Relaxed crystal structures

K2CN2 (I4/mmm), relaxed in r2SCAN+rVV10:
{"group": "I4/mmm", "cell": {"a": 3.974, "c": 11.308}, "sites": [["C", "2a", 0, 0, 0], ["N", "4e", 0, 0, 0.1095], ["K", "4e", 0, 0, 0.3512]]}

K3Be2P2F (I4/mmm), relaxed in r2SCAN+rVV10:
{"group": "I4/mmm", "cell": {"a": 3.856, "c": 21.106}, "sites": [["F", "2a", 0, 0, 0], ["K", "2b", 0, 0, 0.5], ["K", "4e", 0, 0, 0.1249], ["P", "4e", 0, 0, 0.3075], ["Be", "4d", 0, 0.5, 0.25]]}

Ar2K3F3 (I4/mmm), relaxed in r2SCAN+rVV10:
{"group": "I4/mmm", "cell": {"a": 3.683, "c": 29.003}, "sites": [["K", "2a", 0, 0, 0], ["F", "2b", 0, 0, 0.5], ["F", "4e", 0, 0, 0.0908], ["K", "4e", 0, 0, 0.409], ["Ar", "4e", 0, 0, 0.2947]]}

Ar2K3F3 (Immm), relaxed in r2SCAN+rVV10:
{"group": "Immm", "cell": {"a": 3.692, "b": 3.682, "c": 27.42}, "sites": [["K", "2a", 0, 0, 0], ["F", "2c", 0.5, 0.5, 0], ["F", "4i", 0, 0, 0.0957], ["K", "4i", 0, 0, 0.4036], ["Ar", "4j", 0.5, 0, 0.297]]}

KO2 (Immm), relaxed in r2SCAN+rVV10:
{"group": "Immm", "cell": {"a": 3.628, "b": 4.046, "c": 6.653}, "sites": [["K", "2a", 0, 0, 0], ["O", "4i", 0, 0, 0.3998]]}

KCN (I4mm), relaxed in r2SCAN+rVV10:
{"group": "I4mm", "cell": {"a": 4.308, "c": 6.971}, "sites": [["K", "2a", 0, 0, 0], ["C", "2a", 0, 0, 0.4241], ["N", "2a", 0, 0, 0.592]]}
